Relaxed point defects in SrPr2O4 (Pnma)

Each is one defect in a periodic cell, named by the atoms that it adds and removes. Nearby atoms may have rearranged, and its site needn't be the most stable one. Unless it was free, the lattice is the bulk crystal's, which may come from another functional.

One O vacancy (O47Pr24Sr12, charge +2), loosely relaxed in r2SCAN:
83
Lattice="10.1199 0 0 0 10.9135 0 0 0 12.3515" pbc="T T T"
O 8.659 4.447 0.014
O 8.659 8.28 0.013
O 8.67 0.908 0.06
O 1.469 2.708 0.146
O 1.464 6.366 0.104
O 1.469 10.02 0.146
O 4.489 2.725 1.029
O 4.45 6.366 1.031
O 4.489 10.006 1.029
Pr 6.194 0.909 1.296
Pr 6.101 4.551 1.301
Pr 6.102 8.179 1.301
Pr 9.477 2.811 1.404
Pr 9.477 9.917 1.403
Pr 9.542 6.365 1.543
Sr 2.849 0.91 1.83
Sr 2.634 4.539 1.814
Sr 2.634 8.195 1.814
O 7.41 2.704 2.425
O 7.374 6.364 2.377
O 7.409 10.027 2.424
O 0.121 4.52 2.681
O 0.116 8.208 2.685
O 5.121 0.91 3.463
O 5.167 4.54 3.495
O 5.167 8.193 3.494
O 2.237 2.621 3.711
O 2.237 10.108 3.71
O 2.281 6.366 3.78
Sr 7.688 4.537 4.328
Sr 7.689 8.198 4.326
Sr 7.602 0.911 4.456
Pr 4.413 2.736 4.661
Pr 4.435 6.367 4.663
Pr 4.413 9.996 4.661
Pr 1.047 4.534 4.873
Pr 1.048 8.197 4.874
Pr 1.147 0.907 5.075
O 9.547 2.612 5.111
O 9.532 6.365 5.119
O 9.546 10.118 5.112
O 6.505 2.707 6.029
O 6.554 6.364 6.043
O 6.505 10.023 6.027
O 3.459 0.91 6.234
O 3.513 4.531 6.223
O 3.513 8.2 6.223
O 0.607 4.534 7.235
O 0.607 8.196 7.235
O 0.667 0.91 7.347
Pr 9.093 2.729 7.499
Pr 9.073 6.365 7.463
Pr 9.094 10.002 7.499
Pr 5.659 0.909 7.634
Pr 5.67 4.549 7.597
Pr 5.669 8.184 7.596
Sr 2.433 6.366 7.973
Sr 2.437 2.752 8.053
Sr 2.437 9.98 8.052
O 7.797 0.909 8.514
O 7.8 4.54 8.518
O 7.8 8.19 8.515
O 4.939 2.737 8.813
O 4.915 6.366 8.785
O 4.94 9.995 8.812
O 9.933 2.728 9.749
O 9.914 6.366 9.739
O 9.933 10.002 9.749
O 2.781 0.908 10.009
O 2.759 4.537 9.983
O 2.76 8.195 9.983
Sr 7.454 2.737 10.457
Sr 7.449 6.366 10.46
Sr 7.453 9.995 10.455
Pr 0.643 0.908 10.886
Pr 0.631 4.561 10.859
Pr 0.631 8.17 10.86
Pr 4.059 2.726 11.04
Pr 4.038 6.365 11.025
Pr 4.061 10.005 11.04
O 5.744 0.909 11.285
O 5.72 4.562 11.283
O 5.72 8.168 11.283

One O vacancy (O47Pr24Sr12, charge +1, atomic moments summing to 0.3 μB), relaxed in r2SCAN:
83
Lattice="10.1199 0 0 0 10.9135 0 0 0 12.3515" pbc="T T T"
O 1.48 2.738 0.13
O 1.482 6.366 0.103
O 1.48 9.992 0.13
O 4.476 2.731 1.028
O 4.454 6.365 1.034
O 4.476 10 1.028
Pr 6.167 0.909 1.289
Pr 6.114 4.545 1.295
Pr 6.114 8.186 1.295
Pr 9.505 2.769 1.472
Pr 9.519 6.364 1.494
Pr 9.505 9.96 1.474
Sr 2.794 0.91 1.84
Sr 2.643 4.547 1.82
Sr 2.643 8.186 1.82
O 7.391 2.717 2.409
O 7.37 6.365 2.378
O 7.391 10.014 2.41
O 0.112 4.546 2.682
O 0.111 8.182 2.683
O 5.122 0.91 3.467
O 5.175 4.539 3.499
O 5.174 8.193 3.498
O 2.26 2.676 3.738
O 2.26 10.054 3.738
O 2.295 6.365 3.783
Sr 7.7 4.544 4.328
Sr 7.701 8.187 4.329
Sr 7.626 0.909 4.415
Pr 4.419 2.731 4.678
Pr 4.445 6.366 4.672
Pr 4.419 10 4.677
Pr 1.051 4.545 4.877
Pr 1.051 8.186 4.877
Pr 1.092 0.909 4.971
O 9.524 2.669 5.112
O 9.522 6.365 5.133
O 9.525 10.062 5.111
O 6.523 2.715 6.044
O 6.523 10.016 6.044
O 6.552 6.365 6.056
O 3.502 0.909 6.239
O 3.533 4.541 6.24
O 3.532 8.191 6.24
O 0.615 4.541 7.239
O 0.614 8.19 7.239
O 0.645 0.909 7.267
Pr 9.087 2.727 7.49
Pr 9.078 6.365 7.478
Pr 9.088 10.004 7.49
Pr 5.666 0.909 7.64
Pr 5.672 4.547 7.617
Pr 5.671 8.185 7.617
Sr 2.426 2.737 8.028
Sr 2.433 6.366 7.988
Sr 2.426 9.995 8.029
O 7.806 0.909 8.526
O 7.807 4.536 8.53
O 7.806 8.194 8.529
O 4.917 2.733 8.805
O 4.92 6.366 8.798
O 4.917 9.999 8.804
O 9.963 2.717 9.725
O 9.922 6.366 9.743
O 9.963 10.014 9.724
O 2.766 0.909 10
O 2.754 4.545 9.975
O 2.755 8.186 9.976
Sr 7.486 2.726 10.502
Sr 7.453 6.366 10.47
Sr 7.486 10.005 10.502
Pr 0.632 0.909 10.91
Pr 0.621 4.547 10.877
Pr 0.621 8.185 10.877
Pr 4.043 2.731 11.036
Pr 4.028 6.365 11.033
Pr 4.044 10 11.036
O 5.714 0.909 11.281
O 5.708 4.556 11.28
O 5.708 8.175 11.28
O 8.635 0.907 12.336
O 8.647 4.468 12.324
O 8.647 8.261 12.324

One Sr vacancy (O48Pr24Sr11, charge -2), loosely relaxed in r2SCAN:
83
Lattice="10.1199 0 0 0 10.9135 0 0 0 12.3515" pbc="T T T"
O 1.489 6.366 0.021
O 1.45 9.865 0
O 4.519 2.863 1.013
O 4.459 6.366 1.046
O 4.518 9.874 1.012
Pr 6.148 4.574 1.267
Pr 6.146 8.16 1.268
Pr 5.876 0.913 1.402
Pr 9.525 2.703 1.457
Pr 9.557 6.369 1.462
Pr 9.52 10.034 1.456
Sr 2.647 4.382 1.838
Sr 2.643 8.368 1.838
O 7.358 2.746 2.307
O 7.356 9.991 2.306
O 7.424 6.367 2.396
O 0.15 4.533 2.629
O 0.146 8.204 2.631
O 9.883 0.91 2.82
O 5.227 4.541 3.543
O 5.228 8.196 3.543
O 5.345 0.911 3.68
O 2.294 6.367 3.836
O 2.28 9.916 3.948
O 2.278 2.819 3.951
Sr 7.775 0.911 4.26
Sr 7.694 4.55 4.324
Sr 7.695 8.186 4.321
Pr 1.078 0.91 4.731
Pr 4.446 2.728 4.717
Pr 4.444 6.37 4.683
Pr 4.448 10.008 4.716
Pr 1.021 4.568 4.891
Pr 1.022 8.169 4.89
O 9.468 2.805 5.131
O 9.45 6.368 5.124
O 9.467 9.93 5.132
O 6.556 2.765 6.119
O 6.558 6.367 6.113
O 6.557 9.973 6.121
O 3.605 0.91 6.294
O 3.594 4.569 6.305
O 3.595 8.169 6.306
O 0.629 0.912 7.115
O 0.624 4.568 7.255
O 0.625 8.166 7.255
Pr 9.076 2.726 7.46
Pr 9.054 6.368 7.486
Pr 9.08 10.009 7.459
Pr 5.678 0.915 7.637
Pr 5.667 4.54 7.675
Pr 5.668 8.194 7.674
Sr 2.422 2.718 7.992
Sr 2.451 6.367 7.999
Sr 2.418 10.019 7.993
O 7.817 0.91 8.544
O 7.823 4.531 8.567
O 7.824 8.206 8.566
O 4.921 2.712 8.842
O 4.925 10.025 8.84
O 4.934 6.368 8.85
O 10.02 2.675 9.662
O 9.91 6.368 9.691
O 10.02 10.063 9.664
O 2.778 0.911 9.948
O 2.761 4.554 9.931
O 2.762 8.183 9.93
Sr 7.497 2.705 10.526
Sr 7.463 6.369 10.514
Sr 7.497 10.032 10.526
Pr 0.61 4.54 10.814
Pr 0.611 8.196 10.813
Pr 0.687 0.913 10.946
Pr 4.003 2.733 11.061
Pr 3.985 6.369 11.07
Pr 4.004 10.003 11.057
O 5.665 0.91 11.336
O 5.686 4.566 11.252
O 5.686 8.171 11.253
O 8.715 0.912 12.193
O 8.599 4.545 12.247
O 8.6 8.19 12.245
O 1.453 2.871 12.349

One Pr vacancy (O48Pr23Sr12, charge -3), relaxed in r2SCAN:
83
Lattice="10.1199 0 0 0 10.9135 0 0 0 12.3515" pbc="T T T"
O 1.491 6.364 0.081
O 4.464 2.831 1.029
O 4.464 9.9 1.03
O 4.464 6.365 1.059
Pr 9.496 2.72 1.279
Pr 6.128 4.551 1.295
Pr 6.127 8.179 1.296
Pr 9.496 10.01 1.28
Pr 5.993 0.909 1.391
Pr 9.516 6.367 1.52
Sr 2.649 4.542 1.816
Sr 2.648 8.188 1.815
Sr 2.467 0.909 2.264
O 7.381 2.691 2.321
O 7.38 10.041 2.32
O 7.376 6.365 2.385
O 0.009 0.909 2.513
O 0.111 4.482 2.584
O 0.111 8.25 2.585
O 4.804 0.909 3.384
O 5.258 4.557 3.56
O 5.257 8.174 3.561
O 2.428 2.973 3.677
O 2.428 9.758 3.677
O 2.281 6.367 3.76
Sr 8.417 0.91 4.236
Sr 7.666 4.55 4.365
Sr 7.666 8.182 4.365
Pr 4.443 2.724 4.718
Pr 4.397 6.364 4.685
Pr 4.443 10.008 4.719
Pr 1.006 4.442 4.83
Pr 1.005 8.291 4.831
O 9.5 6.366 5.088
O 9.35 2.954 5.209
O 9.35 9.779 5.21
O 6.502 2.781 6.146
O 6.547 6.365 6.09
O 6.502 9.948 6.146
O 3.589 4.537 6.292
O 3.589 8.194 6.292
O 3.741 0.91 6.392
O 0.672 4.521 7.268
O 0.673 8.212 7.27
Pr 9.088 6.366 7.43
Pr 9.116 2.737 7.52
Pr 9.116 9.994 7.52
Pr 5.76 0.908 7.628
Pr 5.677 4.541 7.66
Pr 5.677 8.191 7.661
O 0.621 0.909 7.787
Sr 2.503 2.677 7.912
Sr 2.506 10.057 7.91
Sr 2.416 6.366 7.978
O 7.826 4.589 8.522
O 7.826 8.142 8.523
O 7.851 0.909 8.623
O 4.893 6.366 8.823
O 5.016 2.715 8.905
O 5.016 10.016 8.905
O 10.003 6.365 9.651
O 9.776 2.844 9.826
O 9.777 9.888 9.827
O 2.763 4.544 9.934
O 2.763 8.186 9.934
O 2.79 0.908 9.966
Sr 7.386 2.724 10.511
Sr 7.513 6.366 10.514
Sr 7.385 10.009 10.51
Pr 0.547 0.91 10.584
Pr 0.643 4.574 10.866
Pr 0.643 8.156 10.866
Pr 4.043 6.365 11.04
Pr 3.956 2.719 11.084
Pr 3.956 10.009 11.084
O 5.678 4.588 11.286
O 5.678 8.142 11.286
O 5.617 0.908 11.391
O 8.649 0.908 12.108
O 8.579 4.621 12.248
O 8.579 8.11 12.248
O 1.517 2.781 12.338
O 1.516 9.946 12.337

One Pr vacancy (O48Pr23Sr12, charge -2, atomic moments summing to 0.9 μB), loosely relaxed in r2SCAN:
83
Lattice="10.1199 0 0 0 10.9135 0 0 0 12.3515" pbc="T T T"
O 1.487 6.362 0.071
O 4.467 2.835 1.034
O 4.466 9.897 1.034
O 4.461 6.366 1.052
Pr 9.496 2.722 1.294
Pr 6.126 4.562 1.298
Pr 6.129 8.172 1.292
Pr 9.495 10.011 1.293
Pr 5.996 0.908 1.397
Pr 9.52 6.366 1.52
Sr 2.655 4.553 1.808
Sr 2.657 8.178 1.812
Sr 2.479 0.91 2.225
O 7.381 2.696 2.322
O 7.381 10.034 2.32
O 7.386 6.367 2.389
O 0.023 0.909 2.52
O 0.116 4.484 2.603
O 0.129 8.248 2.595
O 4.78 0.907 3.381
O 5.252 4.552 3.562
O 5.251 8.174 3.555
O 2.43 2.973 3.663
O 2.424 9.763 3.667
O 2.277 6.367 3.774
Sr 8.419 0.904 4.224
Sr 7.666 4.544 4.359
Sr 7.664 8.181 4.359
Pr 4.449 2.72 4.72
Pr 4.402 6.365 4.682
Pr 4.453 9.998 4.711
Pr 1.02 4.453 4.842
Pr 1.016 8.277 4.845
O 9.511 6.365 5.096
O 9.354 2.953 5.215
O 9.346 9.769 5.211
O 6.49 2.784 6.134
O 6.548 6.367 6.096
O 6.481 9.953 6.124
O 3.577 4.531 6.285
O 3.577 8.201 6.283
O 3.729 0.903 6.402
O 0.666 4.528 7.271
O 0.67 8.205 7.269
Pr 9.075 6.369 7.441
Pr 9.104 2.763 7.523
Pr 9.113 9.971 7.521
Pr 5.744 0.915 7.628
Pr 5.664 4.542 7.663
Pr 5.663 8.192 7.663
O 0.617 0.909 7.755
Sr 2.504 2.69 7.929
Sr 2.508 10.044 7.931
Sr 2.413 6.366 7.995
O 7.819 4.583 8.519
O 7.818 8.155 8.514
O 7.845 0.904 8.592
O 4.89 6.368 8.82
O 5.016 2.711 8.903
O 5.015 10.024 8.9
O 9.987 6.367 9.653
O 9.787 2.822 9.815
O 9.79 9.905 9.814
O 2.763 4.536 9.934
O 2.767 8.193 9.938
O 2.791 0.909 9.963
Sr 7.385 2.726 10.509
Sr 7.509 6.366 10.519
Sr 7.389 10.007 10.508
Pr 0.567 0.907 10.626
Pr 0.641 4.575 10.857
Pr 0.642 8.156 10.858
Pr 4.041 6.362 11.037
Pr 3.964 2.713 11.089
Pr 3.968 10.02 11.087
O 5.683 4.583 11.285
O 5.682 8.146 11.282
O 5.633 0.909 11.393
O 8.656 0.911 12.123
O 1.511 2.783 12.335
O 8.586 4.621 12.255
O 8.585 8.111 12.255
O 1.513 9.945 12.336

One interstitial O atom (O49Pr24Sr12, charge -2), loosely relaxed in r2SCAN:
85
Lattice="10.1199 0 0 0 10.9135 0 0 0 12.3515" pbc="T T T"
O 1.555 2.738 0.079
O 1.553 6.355 0.077
O 1.429 10.007 0.084
O 7.152 10.005 0.339
O 4.417 2.786 1.051
O 4.418 6.311 1.051
O 4.305 10.005 1.084
Pr 6.084 0.865 1.298
Pr 6.094 4.547 1.299
Pr 6.084 8.232 1.299
Pr 9.256 10.005 1.374
Pr 9.514 2.722 1.502
Pr 9.515 6.374 1.505
Sr 2.588 0.882 1.834
Sr 2.648 4.549 1.818
Sr 2.587 8.213 1.826
O 7.371 2.737 2.396
O 7.37 6.358 2.395
O 0.074 0.842 2.634
O 0.213 4.547 2.638
O 0.073 8.255 2.635
O 7.398 10.006 2.862
O 5.135 0.933 3.51
O 5.199 4.547 3.55
O 5.136 8.164 3.514
O 2.289 2.705 3.8
O 2.29 6.395 3.796
O 2.314 10.002 3.829
Sr 7.68 4.548 4.337
Sr 7.695 0.914 4.371
Sr 7.696 8.183 4.37
Pr 4.427 2.72 4.706
Pr 4.425 6.371 4.708
Pr 4.49 10.009 4.676
Pr 1.024 0.888 4.853
Pr 1.062 4.552 4.86
Pr 1.021 8.203 4.856
O 9.511 2.742 5.114
O 9.507 6.354 5.115
O 9.532 10.005 5.2
O 6.536 2.751 6.084
O 6.535 6.344 6.084
O 6.542 10.003 6.148
O 3.524 4.543 6.247
O 3.575 0.886 6.285
O 3.577 8.214 6.283
O 0.618 0.907 7.215
O 0.614 4.546 7.192
O 0.618 8.189 7.217
Pr 9.084 2.739 7.471
Pr 9.086 6.357 7.47
Pr 9.061 10.004 7.5
Pr 5.654 0.928 7.668
Pr 5.667 4.548 7.662
Pr 5.656 8.167 7.669
Sr 2.386 2.739 8.037
Sr 2.387 6.356 8.031
Sr 2.421 10.007 8.006
O 7.819 0.966 8.528
O 7.82 8.128 8.528
O 7.822 4.548 8.556
O 4.833 2.75 8.772
O 4.833 6.345 8.772
O 5.013 10.004 8.872
O 10.105 2.75 9.615
O 10.11 6.345 9.616
O 9.971 10.005 9.695
O 2.721 4.549 9.944
O 2.78 0.869 9.953
O 2.779 8.225 9.951
Sr 7.406 10.005 10.441
Sr 7.513 2.737 10.556
Sr 7.514 6.36 10.555
Pr 0.624 0.913 10.868
Pr 0.609 4.544 10.899
Pr 0.626 8.187 10.869
Pr 4.048 10.003 11.046
Pr 4.001 2.742 11.056
Pr 4.002 6.357 11.056
O 5.617 1.029 11.241
O 5.62 8.066 11.241
O 5.686 4.549 11.276
O 8.777 1.223 12.155
O 8.778 7.871 12.156
O 8.62 4.549 12.253

One interstitial O atom (O49Pr24Sr12, charge -1, atomic moments summing to 0.9 μB), relaxed in r2SCAN:
85
Lattice="10.1199 0 0 0 10.9135 0 0 0 12.3515" pbc="T T T"
O 1.543 2.734 0.072
O 1.544 6.361 0.074
O 1.441 10.006 0.068
O 7.214 10.006 0.553
O 4.406 2.775 1.059
O 4.407 6.321 1.06
O 4.305 10.005 1.102
Pr 6.026 0.921 1.333
Pr 6.089 4.547 1.3
Pr 6.027 8.177 1.333
Pr 9.422 10.003 1.354
Pr 9.501 2.722 1.466
Pr 9.502 6.375 1.467
Sr 2.579 0.895 1.827
Sr 2.637 4.547 1.808
Sr 2.58 8.2 1.826
O 7.357 2.731 2.385
O 7.357 6.364 2.385
O 0.092 0.857 2.618
O 0.191 4.548 2.617
O 0.094 8.239 2.618
O 7.379 10.003 2.702
O 5.19 4.548 3.549
O 5.163 0.924 3.555
O 5.164 8.17 3.555
O 2.284 2.704 3.803
O 2.284 6.392 3.802
O 2.29 10.005 3.828
Sr 7.671 4.548 4.336
Sr 7.684 0.94 4.379
Sr 7.684 8.153 4.377
Pr 4.415 2.733 4.726
Pr 4.415 6.362 4.728
Pr 4.443 10.004 4.716
Pr 1.037 4.548 4.843
Pr 1.008 0.896 4.856
Pr 1.009 8.199 4.856
O 9.483 2.728 5.096
O 9.482 6.367 5.096
O 9.48 10.004 5.15
O 6.547 2.734 6.078
O 6.548 6.361 6.078
O 6.541 10.003 6.116
O 3.569 0.89 6.297
O 3.541 4.547 6.267
O 3.568 8.206 6.297
O 0.608 0.894 7.21
O 0.603 4.547 7.166
O 0.607 8.201 7.209
Pr 9.079 2.734 7.463
Pr 9.079 6.359 7.463
Pr 9.051 10.006 7.491
Pr 5.663 0.918 7.678
Pr 5.675 4.549 7.657
Pr 5.662 8.177 7.678
Sr 2.391 2.741 8.022
Sr 2.39 6.356 8.021
Sr 2.422 10.006 7.997
O 7.82 0.95 8.554
O 7.824 4.547 8.556
O 7.82 8.145 8.553
O 4.876 2.747 8.797
O 4.874 6.349 8.797
O 5.025 10.004 8.892
O 10.115 2.764 9.594
O 10.116 6.332 9.595
O 9.959 10.004 9.692
O 2.798 0.879 9.938
O 2.743 4.548 9.944
O 2.797 8.217 9.938
Sr 7.512 2.735 10.543
Sr 7.513 6.363 10.542
Sr 7.428 10.006 10.529
Pr 0.632 0.927 10.821
Pr 0.633 8.169 10.823
Pr 0.627 4.548 10.891
Pr 4 2.741 11.049
Pr 3.999 6.356 11.049
Pr 4.027 10.004 11.061
O 5.636 0.989 11.29
O 5.681 4.549 11.29
O 5.637 8.106 11.29
O 8.79 1.179 12.122
O 8.79 7.916 12.123
O 8.624 4.549 12.241

One interstitial Sr atom (O48Pr24Sr13, charge +2), relaxed in r2SCAN:
85
Lattice="10.1199 0 0 0 10.9135 0 0 0 12.3515" pbc="T T T"
O 1.487 2.724 0.114
O 1.479 6.367 0.107
O 1.388 9.999 0.156
O 4.645 9.994 0.617
Pr 6.328 8.111 0.918
Pr 6.315 0.986 0.961
O 4.505 2.611 1.018
O 4.506 6.507 1.008
Pr 6.097 4.554 1.346
Pr 9.498 2.759 1.506
Pr 9.496 6.333 1.506
Pr 9.499 10.006 1.55
Sr 2.493 1.113 1.636
Sr 2.474 7.983 1.605
Sr 2.663 4.551 1.867
O 7.19 9.987 2.179
O 7.343 2.695 2.339
O 7.34 6.415 2.332
O 0.217 0.915 2.592
O 0.182 4.547 2.633
O 0.214 8.179 2.591
Sr 4.552 9.957 2.849
O 5.204 4.556 3.543
O 2.352 2.731 3.678
O 2.359 6.372 3.676
O 5.326 0.76 4.01
O 5.347 8.334 4.127
O 2.487 10.007 4.075
Sr 7.671 0.914 4.406
Sr 7.716 4.545 4.366
Sr 7.689 8.169 4.392
Pr 4.42 2.704 4.729
Pr 1.081 0.924 4.849
Pr 4.409 6.381 4.754
Pr 1.086 8.172 4.849
Pr 1.069 4.547 4.865
O 9.521 10.006 4.984
O 9.521 2.776 5.065
O 9.526 6.317 5.059
Pr 4.378 10.003 5.71
O 6.632 2.701 6.179
O 3.556 4.548 6.248
O 6.656 6.383 6.203
O 3.41 1.124 6.35
O 6.754 10.031 6.345
O 3.375 7.992 6.355
O 0.528 0.903 7.162
O 0.616 4.544 7.206
O 0.515 8.192 7.16
Pr 9.099 2.739 7.445
Pr 9.09 6.354 7.433
Pr 9.006 10.008 7.366
Pr 5.705 4.545 7.57
Pr 5.798 1.029 7.862
Pr 5.802 8.07 7.869
Sr 2.412 2.747 8.001
Sr 2.397 6.346 8.002
Sr 2.097 9.998 8.119
O 4.606 10.005 8.345
O 7.809 4.543 8.59
O 7.898 0.927 8.662
O 7.903 8.173 8.654
O 4.881 2.83 8.835
O 4.863 6.269 8.813
O 10.099 10.008 9.644
O 10.025 2.74 9.689
O 10.03 6.347 9.679
O 2.733 0.928 9.994
O 2.762 4.547 10.042
O 2.729 8.171 9.995
Sr 7.541 2.819 10.48
Sr 7.55 6.267 10.472
Sr 7.661 10.014 10.483
Pr 4.079 10.006 10.763
Pr 0.596 0.925 10.882
Pr 0.622 4.544 10.888
Pr 0.585 8.168 10.869
O 5.779 8.183 10.941
O 5.773 0.917 10.98
Pr 4.024 2.757 11.012
Pr 4.023 6.339 10.999
O 5.683 4.555 11.355
O 8.56 0.933 12.268
O 8.645 4.549 12.277
O 8.566 8.156 12.251

One interstitial Pr atom (O48Pr25Sr12, charge +3), loosely relaxed in r2SCAN:
85
Lattice="10.1199 0 0 0 10.9135 0 0 0 12.3515" pbc="T T T"
O 1.482 2.73 0.109
O 1.478 6.364 0.106
O 1.351 10.004 0.162
O 4.561 9.988 0.684
Pr 6.34 1.024 0.936
Pr 6.346 8.075 0.907
O 4.509 2.601 1.011
O 4.511 6.506 1.007
Pr 6.094 4.551 1.341
Pr 9.504 2.766 1.504
Pr 9.502 6.33 1.505
Sr 2.466 1.118 1.607
Sr 2.46 7.981 1.592
Pr 9.49 10.004 1.557
Sr 2.666 4.552 1.865
O 7.131 9.993 2.164
O 7.346 2.697 2.336
O 7.341 6.411 2.333
O 0.203 0.913 2.599
O 0.17 4.548 2.65
O 0.204 8.182 2.598
Pr 4.6 9.988 2.898
O 5.201 4.553 3.546
O 2.358 2.727 3.68
O 2.363 6.372 3.681
O 5.354 0.777 3.961
O 5.352 8.334 4.042
O 2.542 10.005 3.991
Sr 7.731 4.546 4.347
Sr 7.708 0.944 4.415
Sr 7.712 8.149 4.408
Pr 4.415 2.722 4.741
Pr 1.085 0.933 4.847
Pr 4.409 6.368 4.757
Pr 1.084 8.162 4.846
Pr 1.076 4.547 4.866
O 9.525 10.005 4.978
O 9.53 2.763 5.067
O 9.532 6.33 5.065
Pr 4.374 9.997 5.81
O 6.62 2.678 6.182
O 3.564 4.546 6.221
O 6.632 6.412 6.195
O 3.39 1.101 6.324
O 3.372 8 6.333
O 6.73 10.016 6.332
O 0.527 0.896 7.158
O 0.623 4.545 7.203
O 0.519 8.2 7.156
Pr 9.11 2.738 7.449
Pr 9.104 6.356 7.444
Pr 9.007 10.006 7.365
Pr 5.711 4.547 7.572
Pr 5.814 1.037 7.897
Pr 5.817 8.056 7.913
Sr 2.408 2.743 8.007
Sr 2.396 6.35 8.01
Sr 2.07 10.002 8.146
O 4.593 10.003 8.338
O 7.81 4.545 8.584
O 7.91 0.922 8.669
O 7.917 8.175 8.667
O 4.866 2.834 8.825
O 4.852 6.258 8.815
O 10.102 10.007 9.638
O 10.03 2.743 9.681
O 10.037 6.347 9.675
O 2.733 0.92 10.003
O 2.762 4.545 10.041
O 2.73 8.177 10.005
Sr 7.557 2.831 10.484
Sr 7.563 6.257 10.479
Sr 7.672 10.009 10.489
Pr 4.076 10.005 10.768
Pr 0.587 0.926 10.876
Pr 0.627 4.546 10.888
Pr 0.581 8.168 10.87
O 5.774 8.2 10.942
O 5.769 0.894 10.97
Pr 4.02 2.761 11.007
Pr 4.017 6.333 11.001
O 5.687 4.551 11.353
O 8.558 0.944 12.267
O 8.643 4.55 12.276
O 8.562 8.148 12.255

O in place of one Sr atom (O49Pr24Sr11, charge -2), loosely relaxed in r2SCAN:
84
Lattice="10.1199 0 0 0 10.9135 0 0 0 12.3515" pbc="T T T"
O 1.462 9.757 0.003
O 1.628 1.762 0.731
O 4.55 2.869 1.032
O 4.456 6.342 1.079
O 4.511 9.854 1.058
Pr 6.166 4.555 1.276
Pr 6.152 8.155 1.291
Pr 5.861 0.897 1.433
Pr 9.583 6.348 1.444
Pr 9.528 2.683 1.467
Pr 9.537 10.028 1.451
Sr 2.636 8.361 1.846
Sr 2.709 4.372 1.922
O 7.376 2.73 2.338
O 7.364 9.979 2.306
O 7.444 6.343 2.392
O 0.213 4.511 2.604
O 0.146 8.188 2.632
O 9.806 0.883 2.874
O 5.207 4.524 3.556
O 5.254 8.178 3.58
O 5.341 0.902 3.716
O 2.307 6.348 3.861
O 2.291 2.815 4.031
O 2.278 9.895 3.961
Sr 7.764 0.89 4.304
Sr 7.681 4.527 4.341
Sr 7.706 8.173 4.321
Pr 1.066 0.9 4.717
Pr 4.452 6.357 4.715
Pr 4.445 9.989 4.743
Pr 4.458 2.718 4.776
Pr 1.011 4.559 4.91
Pr 1.014 8.15 4.896
O 9.459 2.819 5.138
O 9.444 6.347 5.103
O 9.463 9.895 5.151
O 6.578 6.352 6.142
O 6.557 9.962 6.148
O 6.571 2.757 6.159
O 3.638 0.884 6.343
O 3.613 8.155 6.339
O 3.625 4.571 6.357
O 0.629 0.908 7.09
O 0.622 8.137 7.248
O 0.623 4.569 7.274
Pr 9.075 2.708 7.466
Pr 9.028 6.362 7.458
Pr 9.082 10 7.467
Pr 5.692 0.891 7.676
Pr 5.684 4.535 7.719
Pr 5.675 8.188 7.702
Sr 2.408 2.699 8.023
Sr 2.464 6.368 7.994
Sr 2.395 10.018 8.028
O 7.84 0.891 8.579
O 7.85 4.514 8.597
O 7.837 8.21 8.592
O 4.992 2.7 8.899
O 4.989 6.364 8.906
O 5.01 10.007 8.93
O 0.022 10.061 9.61
O 10.07 2.657 9.65
O 9.895 6.375 9.653
O 2.804 0.904 9.948
O 2.762 4.545 9.918
O 2.772 8.162 9.919
Sr 7.509 2.682 10.549
Sr 7.438 6.375 10.512
Sr 7.452 10.025 10.541
Pr 0.565 4.591 10.724
Pr 0.606 8.188 10.81
Pr 0.707 0.886 10.95
Pr 4.044 2.72 11.082
Pr 3.973 6.348 11.098
Pr 3.99 9.98 11.109
O 5.702 4.56 11.275
O 5.672 8.154 11.299
O 5.656 0.887 11.376
O 8.723 0.908 12.166
O 8.645 4.52 12.226
O 8.613 8.175 12.235
O 1.602 3.016 12.255
O 1.487 6.333 12.321

O in place of one Sr atom (O49Pr24Sr11, charge -4), loosely relaxed in r2SCAN:
84
Lattice="10.1199 0 0 0 10.9135 0 0 0 12.3515" pbc="T T T"
O 1.293 3.046 0.12
O 1.503 6.365 0.066
O 1.294 9.688 0.12
O 4.451 3.099 1.058
O 4.447 6.366 1.095
O 4.451 9.635 1.061
Pr 6.168 4.582 1.289
Pr 6.165 8.154 1.288
Pr 5.249 0.909 1.359
Pr 9.547 6.364 1.445
Pr 9.439 2.715 1.468
Pr 9.441 10.02 1.468
Sr 2.574 4.441 1.816
Sr 2.574 8.291 1.813
O 7.286 2.753 2.352
O 7.437 6.369 2.442
O 7.291 9.973 2.359
O 0.044 4.552 2.714
O 0.044 8.179 2.713
O 9.825 0.911 2.842
O 5.27 4.561 3.619
O 5.268 8.17 3.62
O 5.219 0.911 3.689
O 2.285 6.366 3.856
O 2.258 2.836 3.973
O 2.257 9.896 3.97
Sr 7.669 0.908 4.173
Sr 7.705 4.544 4.339
Sr 7.704 8.189 4.343
Pr 1.038 0.909 4.716
Pr 4.445 6.364 4.719
Pr 4.428 2.76 4.761
Pr 4.427 9.975 4.759
Pr 0.998 4.57 4.917
Pr 0.997 8.164 4.917
O 9.464 2.812 5.177
O 9.456 6.366 5.169
O 9.464 9.92 5.178
O 6.524 2.762 6.116
O 6.522 9.971 6.117
O 6.59 6.365 6.157
O 3.632 0.911 6.298
O 3.608 4.588 6.347
O 3.609 8.143 6.345
O 0.638 0.91 7.064
O 0.633 4.593 7.285
O 0.634 8.138 7.285
Pr 9.13 2.703 7.51
Pr 9.051 6.367 7.505
Pr 9.132 10.028 7.509
Pr 5.691 0.912 7.649
Pr 5.707 4.54 7.697
Pr 5.708 8.193 7.698
Sr 2.407 2.685 8.02
Sr 2.484 6.368 8.019
Sr 2.408 10.05 8.017
O 7.853 0.908 8.543
O 7.866 4.497 8.587
O 7.867 8.236 8.589
O 4.99 2.721 8.846
O 4.986 10.014 8.844
O 4.945 6.367 8.856
O 2.81 0.909 9.635
O 0.065 2.608 9.671
O 9.868 6.367 9.722
O 0.067 10.124 9.67
O 2.777 4.563 9.959
O 2.777 8.174 9.957
Sr 7.605 2.642 10.593
Sr 7.471 6.368 10.552
Sr 7.61 10.097 10.598
Pr 0.606 4.524 10.803
Pr 0.608 8.208 10.804
Pr 4.061 2.704 11.05
Pr 4.016 6.372 11.111
Pr 4.065 10.026 11.053
Pr 1.047 0.911 11.2
O 5.933 0.911 11.334
O 5.735 4.603 11.263
O 5.738 8.132 11.262
O 8.95 0.91 12.175
O 3.263 0.908 12.298
O 8.579 4.559 12.258
O 8.582 8.172 12.26
